Relaxed crystal structures

LiLa2NbO6 (P21/c), relaxed in r2SCAN:
{"group": "P2_1/c", "cell": {"a": 5.62, "b": 5.776, "c": 9.712, "beta": 125.07}, "sites": [["Li", "2a", 0, 0, 0], ["La", "4e", 0.238, 0.0509, 0.7482], ["Nb", "2d", 0.5, 0, 0.5], ["O", "4e", 0.1677, 0.1901, 0.454], ["O", "4e", 0.2603, 0.7156, 0.4482], ["O", "4e", 0.3531, 0.0311, 0.2596]]}
